Relaxed structures: amorphous Sn72Zn13Si10In5 oxide

A learned potential made each cell by melting and quenching, and DFT then relaxed it at 0 K.

A cell of the glass, with its volume free (In2O64Si3Sn25Zn5), relaxed in r2SCAN+rVV10:
99
Lattice="10.704 0 0 0 10.704 0 0 0 10.704" pbc="T T T"
Sn 0.437 2.371 0.014
Sn 8.043 8.02 0.002
O 6.252 4.037 0.154
Sn 6.295 0.356 0.317
O 8.508 6.065 0.351
O 4.627 1.509 0.487
O 2.155 1.742 0.693
O 1.065 6.572 0.655
O 7.991 9.991 0.692
O 3.615 3.855 0.767
O 4.004 6.379 0.778
Sn 10.069 10.255 0.846
O 1.306 9.43 1.076
O 4.827 9.682 1.092
Sn 2.961 10.648 1.064
O 0.821 3.97 1.41
Sn 5.258 7.726 1.48
Sn 2.472 5.3 1.587
O 10.256 1.454 1.699
Sn 5.327 3.218 1.727
O 8.723 3.919 1.765
O 6.712 1.577 1.929
O 7.287 7.683 1.959
Sn 7.97 5.738 2.337
Sn 0.566 7.832 2.313
O 9.868 9.276 2.585
O 6.077 4.91 2.657
Sn 10.362 3.147 2.803
O 2.315 7.031 2.78
O 9.917 6.353 2.914
O 2.597 0.028 2.989
O 5.081 7.496 3.417
O 4.621 2.406 3.463
O 3.089 4.796 3.631
Sn 6.42 1.227 3.916
O 1.374 2.249 3.894
O 5.779 10.035 3.93
Si 1.861 0.699 4.236
O 7.184 3.023 4.3
O 7.661 6.306 4.288
Sn 3.466 6.839 4.423
O 9.915 3.876 4.519
Zn 6.682 8.226 4.492
Zn 9.645 9.996 4.457
O 0.443 7.93 4.56
O 8.426 0.828 4.676
In 6.169 4.808 4.834
O 3.163 8.881 4.836
Sn 3.197 3.132 4.85
Sn 9.551 6.745 4.914
O 0.793 10.482 5.069
O 3.066 1.081 5.317
O 8.627 8.538 5.358
Sn 8.695 2.726 5.628
Sn 4.457 10.179 5.639
O 4.86 6.166 5.672
O 5.745 0.978 5.92
O 4.824 3.603 6.072
O 2.283 6.777 6.085
Sn 1.549 8.678 6.123
O 7.802 4.484 6.229
O 2.121 3.964 6.402
O 5.992 8.956 6.391
Zn 7.33 10.589 6.432
O 9.922 5.713 6.565
O 7.558 2.053 7.206
O 10.082 2.619 7.176
O 3.031 9.736 7.221
O 9.065 10.562 7.236
In 3.477 5.445 7.28
Si 8.322 5.335 7.53
O 7.739 6.852 7.483
Zn 9.077 8.597 7.476
Sn 0.503 4.267 7.639
Sn 5.77 2.854 7.743
O 0.306 8.32 7.71
Sn 6.082 7.967 8.211
O 4.459 1.507 8.3
O 4.754 6.564 8.391
O 7.103 4.469 8.519
Sn 8.935 1.278 8.585
O 1.563 5.709 8.579
O 9.47 5.023 8.74
O 4.276 4.015 8.795
Si 3.41 9.586 8.827
O 7.745 8.914 8.914
O 5.02 9.532 8.968
O 1.459 3.017 9.12
O 2.686 8.263 9.405
O 7.122 1.332 9.541
Sn 0.938 7.399 9.492
O 2.833 0.101 9.725
Sn 3.373 2.386 9.737
O 10.453 0.54 9.843
O 9.34 2.762 9.964
Zn 5.016 5.452 10.012
Sn 8.141 4.262 10.3
O 6.161 7.38 10.353
O 10.034 8.374 10.493

A cell of the glass, with its volume free (In2O65Si4Sn25Zn4), relaxed in r2SCAN+rVV10:
100
Lattice="11.0036 0 0 0 11.0036 0 0 0 11.0036" pbc="T T T"
O 8.449 2.196 0.044
O 8.646 7.699 0.219
O 4.452 0.235 0.606
O 3.727 5.945 0.775
O 6.168 6.575 0.833
Sn 2.069 4.814 0.942
Sn 5.53 4.574 1.004
O 5.915 2.472 1.088
O 8.181 10.942 1.218
O 0.665 3.276 1.316
Sn 4.575 7.727 1.363
O 3.504 3.39 1.455
O 6.207 9.201 1.512
O 10.243 9.095 1.571
Sn 7.634 1.848 1.898
Sn 8.258 9.005 1.904
O 3.65 9.189 2.472
Sn 5.1 10.686 2.482
O 1.554 5.562 2.675
O 10.255 1.167 2.815
O 8.404 3.362 2.875
O 5.594 4.373 2.987
O 6.653 0.795 3.251
Sn 0.346 2.785 3.254
Zn 4.023 2.972 3.312
O 4.751 7.024 3.308
O 7.847 7.632 3.323
O 3.907 0.964 3.466
In 6.417 6.017 3.896
O 8.785 10.079 3.877
Si 10.11 0.056 4.012
Si 1.333 6.269 4.071
O 2.062 2.783 4.159
O 0.43 10.173 4.154
O 10.787 6.577 4.271
Si 8.651 3.828 4.427
O 2 7.774 4.358
Sn 3.952 8.473 4.436
O 5.471 9.795 4.397
O 8.36 5.447 4.523
O 10.264 3.687 4.632
Sn 9.092 7.328 4.849
Zn 7.212 10.689 4.925
O 2.147 5.38 5.181
O 9.921 1.081 5.303
O 4.601 2.772 5.305
Sn 4.175 0.665 5.424
O 7.613 3.167 5.491
O 3.016 9.973 5.483
Sn 1.109 9.142 5.662
Zn 2.663 3.398 5.921
O 6.165 5.742 5.993
O 5.987 0.538 6.235
O 4.227 7.407 6.171
O 10.22 8.396 6.167
O 7.696 7.909 6.275
Sn 5.89 3.852 6.426
O 2.789 1.409 6.775
Sn 2.605 6.188 6.95
O 8.471 10.516 7.041
O 0.718 10.617 7.011
Sn 10.037 0.777 7.218
O 3.877 4.481 7.177
O 1.784 8.075 7.239
Sn 5.925 7.455 7.342
O 1 5.085 7.545
Si 1.858 0.559 7.812
Sn 8.996 8.687 7.82
In 6.764 1.015 8.022
O 6.719 3.147 8.137
O 4.819 9.098 8.193
O 0.645 1.579 8.339
O 8.835 1.633 8.592
O 8.751 5.404 8.82
O 5.932 6.059 8.781
O 3.129 6.601 8.842
O 7.352 8.125 8.807
O 10.337 7.457 8.914
O 2.612 10.621 8.859
Sn 10.845 5.5 9.037
Sn 2.789 8.574 9.033
Zn 4.252 5.089 9.062
O 4.91 1.086 9.183
O 9.802 9.835 9.362
Sn 8.254 3.54 9.512
O 10.338 3.618 9.659
O 7.127 10.735 9.662
Sn 5.219 10.22 9.935
O 2.416 2.765 10.124
Sn 7.41 6.535 10.135
O 4.919 3.864 10.227
Sn 8.948 0.322 10.423
Sn 0.563 2.278 10.45
O 1.52 8.598 10.534
O 4.228 8.63 10.6
O 0.761 5.792 10.784
Sn 10.622 8.413 10.754
Sn 4.213 2.112 10.85
O 10.842 0.599 10.976
O 7.43 4.66 10.965

A cell of the glass, with its volume free (In2O66Si3Sn26Zn5), relaxed in r2SCAN+rVV10:
102
Lattice="10.8713 0 0 0 10.8713 0 0 0 10.8713" pbc="T T T"
O 3.664 4.821 0.123
Zn 6.146 2.723 0.229
O 7.078 0.944 0.304
Si 4.327 6.292 0.437
O 6.424 9.026 0.418
O 10.645 1.104 0.533
Zn 5.501 10.815 0.63
Sn 9.129 5.71 0.712
O 3.889 9.9 0.881
In 8.33 9.495 1.007
O 9.938 3.902 1.055
O 1.453 3.132 1.178
O 8.073 7.338 1.153
O 10.347 9.115 1.241
Sn 3.437 3.204 1.48
O 5.365 3.407 1.876
O 7.515 4.938 1.869
O 2.008 7.537 1.9
O 4.681 6.492 2.027
O 10.526 6.197 2.129
Sn 0.846 1.022 2.164
O 2.868 1.474 2.496
Sn 6.767 6.683 2.622
O 5.492 0.307 2.651
Sn 0.46 4.378 2.672
O 2.536 4.719 2.817
Sn 0.407 8.219 2.808
O 8.081 10.311 2.826
O 1.462 10.156 2.876
Sn 3.558 10.343 2.879
O 7.685 1.936 2.977
Si 6.947 0.55 3.353
O 10.824 2.335 3.385
Sn 6.732 3.625 3.373
Sn 3.011 6.695 3.379
O 6.326 8.417 3.499
O 3.703 8.596 3.79
O 8.406 6.962 4.075
O 6.099 5.443 4.187
O 10.087 9.123 4.255
O 1.243 7.056 4.427
Sn 8.034 8.989 4.45
O 8.341 4.08 4.567
O 0.087 4.5 4.621
O 5.716 2.516 4.716
O 7.027 0.043 4.91
O 3.62 0.243 4.854
Zn 5.073 8.138 5.089
Sn 9.808 2.797 5.204
Sn 3.928 2.088 5.438
O 3.634 6.627 5.426
O 3.242 3.914 5.452
Sn 7.705 5.804 5.573
O 1.637 9.473 5.769
O 10.412 0.832 5.876
Zn 1.453 4.347 5.974
O 6.621 7.435 6.199
Sn 10.5 9.655 6.226
Sn 1.887 7.486 6.35
Zn 6.717 1.327 6.404
O 8.497 9.243 6.4
O 5.084 9.517 6.47
O 8.328 2.453 6.723
In 4.573 5.061 6.687
O 0.133 3.225 6.841
Sn 3.251 10.251 6.808
O 2.367 1.273 6.93
O 6.599 4.745 6.964
O 9.156 5.359 7.007
O 10.787 7.773 7.016
O 4.915 1.798 7.166
O 1.403 5.772 7.404
Sn 6.728 9.005 7.546
Sn 0.426 1.454 7.67
O 2.606 8.622 7.943
O 7.046 0.092 8.022
Sn 8.085 3.935 8.098
O 0.006 10.398 8.136
O 3.436 3.784 8.235
O 4.008 6.327 8.158
Sn 10.406 6.216 8.359
Sn 3.57 1.908 8.797
O 3.762 10.809 8.771
O 9.672 2.231 9.048
O 7.55 7.859 9.016
O 5.202 8.656 9.14
Sn 2.64 5.36 9.167
O 1.513 2.029 9.297
Sn 8.057 0.993 9.45
O 7.036 2.832 9.367
O 8.932 5.183 9.577
O 0.747 4.828 9.697
O 10.491 7.422 9.915
Sn 3.328 9.127 9.887
Sn 10.785 9.398 10.045
O 8.948 10.151 9.998
Si 6.332 7.941 10.086
Sn 0.139 2.923 10.5
O 3.201 7.169 10.513
O 1.666 9.965 10.474
O 5.798 6.488 10.631
O 4.224 2.119 10.714

A cell of the glass, with its volume free (In2O65Si4Sn25Zn4), relaxed in r2SCAN+rVV10:
100
Lattice="10.891 0 0 0 10.891 0 0 0 10.891" pbc="T T T"
O 10.023 2.59 0.014
Sn 0.794 3.67 0.074
O 3.916 8.494 0.125
O 2.669 4.528 0.42
O 6.446 7.542 0.407
Zn 9.96 0.565 0.515
Si 6.907 1.212 0.747
Sn 3.252 6.637 0.684
O 1.646 10.213 0.759
Sn 4.601 3.829 0.933
O 6.007 10.768 0.86
O 10.713 7.259 1.079
Si 1.928 0.849 1.292
O 7.939 5.551 1.442
O 8.266 0.914 1.618
O 6.29 2.513 1.609
O 0.572 1.554 1.82
O 0.135 4.405 1.819
O 4.655 5.725 1.771
O 9.956 9.955 1.813
Zn 9.757 5.884 2.056
O 2.372 7.716 2.063
Sn 0.626 8.789 2.135
Zn 7.102 7.236 2.184
O 3.105 1.224 2.316
O 4.388 3.436 2.994
Sn 10.696 2.93 3.122
O 7.333 8.965 3.124
Sn 8.565 10.523 3.224
Sn 6.198 2.419 3.623
O 4.612 8.653 3.608
O 1.704 9.972 3.553
Zn 4.936 5.359 3.772
O 8.984 3.565 3.877
O 9.364 6.413 3.866
O 0.749 7.661 3.898
O 6.541 6.529 4.016
Sn 2.802 8.062 4.02
O 10.23 1.184 4.085
Sn 3.053 2.199 4.093
O 1.459 3.472 4.138
O 7.589 1.161 4.263
O 3.217 6.039 4.352
O 9.727 9.52 4.524
O 6.444 4.073 4.656
O 4.852 1.449 4.805
Sn 8.07 5.277 4.844
Sn 6.173 8.423 4.772
Sn 0.524 10.602 5.056
Sn 10.26 7.607 5.358
O 2.052 1.096 5.578
In 8.931 2.137 5.669
O 3.575 3.481 5.688
Sn 2.201 5.02 5.699
O 6.895 9.967 5.689
O 0.398 5.897 5.977
O 2.761 8.355 5.957
O 8.318 7.102 6.089
O 8.947 4.204 6.382
O 5.325 7.626 6.446
O 0.338 9.101 6.501
O 10.524 0.825 6.595
Sn 4.745 2.217 6.79
Si 3.795 7.724 7
O 1.351 3.884 7.097
O 3.402 6.079 7.266
O 7.968 1.537 7.437
Sn 1.294 1.882 7.383
O 5.911 3.582 7.47
Sn 6.986 10.665 7.506
O 8.749 9.472 7.551
O 5.183 0.545 7.652
Sn 10.401 4.798 7.68
O 10.11 6.803 8
Sn 8.142 7.651 8.081
Sn 10.509 10.224 8.132
O 10.497 2.798 8.247
In 5.081 5.222 8.208
O 3.163 2.198 8.31
O 1.462 0.146 8.424
O 3.697 8.542 8.373
O 6.691 6.432 8.587
O 6.668 9.257 8.908
Sn 8.788 2.373 9.247
O 8.482 4.398 9.278
O 9.543 0.405 9.519
O 0.389 8.977 9.516
O 0.329 5.077 9.625
Sn 2.434 9.293 9.724
Si 3.474 1.499 9.786
O 3.77 10.817 9.94
Sn 10.807 7.064 9.973
O 8.762 7.31 10.027
O 7.177 1.667 10.14
O 1.984 7.186 10.129
O 5.462 4.923 10.302
Sn 7.382 5.771 10.431
O 4.585 2.343 10.539
Sn 5.678 9.218 10.606
O 2.077 1.783 10.736

A cell of the glass, with its volume free (In2O66Si3Sn26Zn5), relaxed in r2SCAN+rVV10:
102
Lattice="10.9197 0 0 0 10.9197 0 0 0 10.9197" pbc="T T T"
O 1.75 7.69 0.004
O 8.394 8.575 0.232
O 3.613 9.591 0.184
O 4.99 0.83 0.425
Zn 6.499 7.294 0.526
Si 7.693 9.911 0.827
O 0.076 9.349 0.961
O 4.281 3.602 1.213
Sn 0.298 3.858 1.238
O 9.188 4.142 1.206
O 2.597 1.527 1.316
O 6.697 5.449 1.341
O 4.378 7.129 1.311
O 10.523 1.848 1.363
O 6.974 2.637 1.377
O 6.294 9.241 1.379
Sn 0.901 0.283 1.484
O 0.021 5.895 1.703
Sn 0.861 7.691 1.85
Sn 4.536 10.123 1.895
O 8.481 10.638 2.056
Si 3.139 2.83 2.186
O 1.956 3.931 2.298
Sn 8.698 2.555 2.486
Sn 5.752 4.144 2.602
O 2.486 10.14 2.594
Si 4.122 6.995 2.903
O 2.454 7.068 3.088
O 0.079 10.662 3.291
O 5.339 0.138 3.434
O 4.266 2.84 3.424
O 10.322 3.509 3.358
Zn 10.086 5.567 3.483
O 4.829 5.693 3.506
O 4.662 8.452 3.503
O 7.318 3.538 3.745
O 10.855 7.755 3.68
O 1.989 1.831 3.851
Sn 9.126 10.364 3.91
O 8.696 1.353 4.155
O 7.674 8.897 4.406
Sn 1.763 10.758 4.453
Sn 5.746 9.663 4.769
Sn 0.569 2.872 4.924
O 0.699 5.115 4.944
O 8.974 5.968 5.034
Sn 1.443 7.066 4.969
In 3.713 2.19 5.343
O 1.924 9.001 5.416
In 7.409 2.261 5.555
O 3.408 0.121 5.677
O 0.417 0.85 5.67
Sn 9.009 7.853 5.692
O 9.711 9.736 5.775
O 6.515 0.252 5.918
O 3.125 6.636 5.863
O 5.454 2.885 6.032
O 10.001 3.367 6.191
O 2.017 2.89 6.343
O 10.89 7.266 6.452
Sn 10.301 5.331 6.614
O 5.087 8.99 6.568
Sn 3.083 9.457 7.063
O 7.62 3.652 7.172
Sn 10.484 0.089 7.34
O 8.718 1.102 7.285
O 8.284 7.184 7.399
O 5.378 5.819 7.456
Sn 3.313 5.935 7.677
Sn 5.732 3.835 7.784
O 1.312 5.144 7.804
Sn 6.084 10.71 7.816
O 3.703 3.935 7.887
Zn 6.2 7.448 7.955
O 1.315 10.018 7.959
Sn 9.225 2.852 8.153
O 7.192 9.217 8.301
O 0.136 1.912 8.403
Sn 1.741 3.181 8.37
O 2.971 7.918 8.376
O 9.742 4.791 8.476
O 4.107 10.617 8.462
O 6.025 1.619 8.581
O 9.856 9.862 8.931
Sn 8.68 8.109 9.207
Zn 0.36 5.713 9.545
O 10.569 7.439 9.458
O 3.05 2.348 9.622
O 3.323 5.751 9.738
O 5.539 7.765 9.791
Sn 0.662 9.156 9.807
O 5.958 3.854 9.871
O 7.811 6.376 9.935
O 8.341 2.823 9.955
Sn 3.367 0.518 10.209
O 0.935 4.047 10.277
Zn 3.961 4.078 10.338
O 1.398 0.058 10.418
Sn 3.697 7.627 10.379
Sn 6.585 1.792 10.512
O 7.555 0.083 10.571
Sn 7.767 4.629 10.767

A cell of the glass, with its volume free (O65Si4Sn26Zn5), relaxed in r2SCAN+rVV10:
100
Lattice="10.9051 0 0 0 10.9051 0 0 0 10.9051" pbc="T T T"
Si 8.185 6.86 0.048
Si 6.383 9.761 0.045
O 5.07 8.657 0.096
Sn 5.616 1.965 0.278
Sn 0.377 7.522 0.27
O 7.339 8.191 0.519
O 0.426 10.432 0.495
O 9.316 4.171 0.737
O 7 5.837 0.659
O 9.019 1.28 0.786
O 4.201 5.802 0.829
O 9.547 6.722 0.883
O 3.888 2.488 1.226
O 1.079 5.623 1.264
Zn 2.065 1.816 1.376
Sn 5.56 7.15 1.517
O 6.6 10.48 1.499
Sn 7.462 4.121 1.706
O 9.251 9.62 1.765
O 3.397 9.965 1.766
O 6.436 2.419 2.095
O 0.64 8.132 2.172
O 0.698 2.76 2.264
Sn 10.562 4.478 2.298
Sn 2.77 5.869 2.295
Sn 0.21 10.175 2.438
Zn 8.448 1.523 2.729
Sn 7.645 9.55 2.908
O 6.269 5.199 2.977
O 4.04 7.212 2.983
O 1.873 0.563 3.071
Zn 4.576 2.746 3.056
O 6.214 8.196 3.124
O 8.815 3.466 3.179
Si 3.327 10.639 3.208
O 3.294 4.291 3.382
O 10.151 0.701 3.522
O 9.684 5.878 3.531
O 4.499 0.789 3.589
O 7.453 0.337 4.011
O 1.703 6.343 4.076
Sn 10.8 7.4 4.054
Sn 0.544 1.975 4.286
O 0.581 9.301 4.251
O 0.386 4.042 4.409
O 8.732 8.682 4.391
O 3.308 9.554 4.391
O 5.815 2.777 4.718
Sn 4.696 8.196 4.694
Sn 6.033 4.736 4.875
O 2.379 2.538 5.141
Zn 9.388 4.231 5.059
Sn 2.255 4.636 5.132
Sn 5.819 0.809 5.209
O 5.843 6.718 5.548
O 5.963 9.593 5.506
O 1.503 0.431 5.887
O 10.044 2.402 5.874
O 4.215 4.719 5.905
O 7.729 4.685 5.937
O 10.746 7.673 6.092
Sn 7.935 9.476 6.078
Sn 0.55 9.635 6.174
O 4.226 0.96 6.429
Si 2.719 1.446 6.354
O 3.535 7.758 6.498
O 9.688 10.445 6.598
O 7.303 0.548 6.695
O 1.784 5.209 6.948
Sn 4.648 6.22 7.168
Sn 9.043 1.403 7.253
O 8.176 8.04 7.387
O 9.875 5.434 7.523
O 2.18 2.162 7.69
Sn 7.915 4.996 7.937
O 0.837 8.96 8.001
Sn 9.971 7.503 8.09
O 8.352 3.07 8.298
O 6.002 5.287 8.283
Sn 0.745 4.707 8.526
Sn 2.541 8.057 8.521
O 3.479 9.759 8.749
O 3.747 6.53 8.891
O 9.601 0.907 9.113
O 0.643 6.612 9.228
O 8.423 6.377 9.41
Sn 2.89 2.394 9.467
O 0.014 3.213 9.521
O 4.77 2.98 9.595
O 2.391 4.277 9.682
O 9.936 8.558 9.915
O 7.553 10.185 9.901
Zn 4.286 4.95 9.99
Sn 9.145 2.652 10.231
O 5.222 0.143 10.467
O 2.37 0.889 10.57
O 2.183 8.247 10.59
O 7.178 3.188 10.685
Sn 3.381 9.981 10.71
Sn 9.409 10.417 10.666
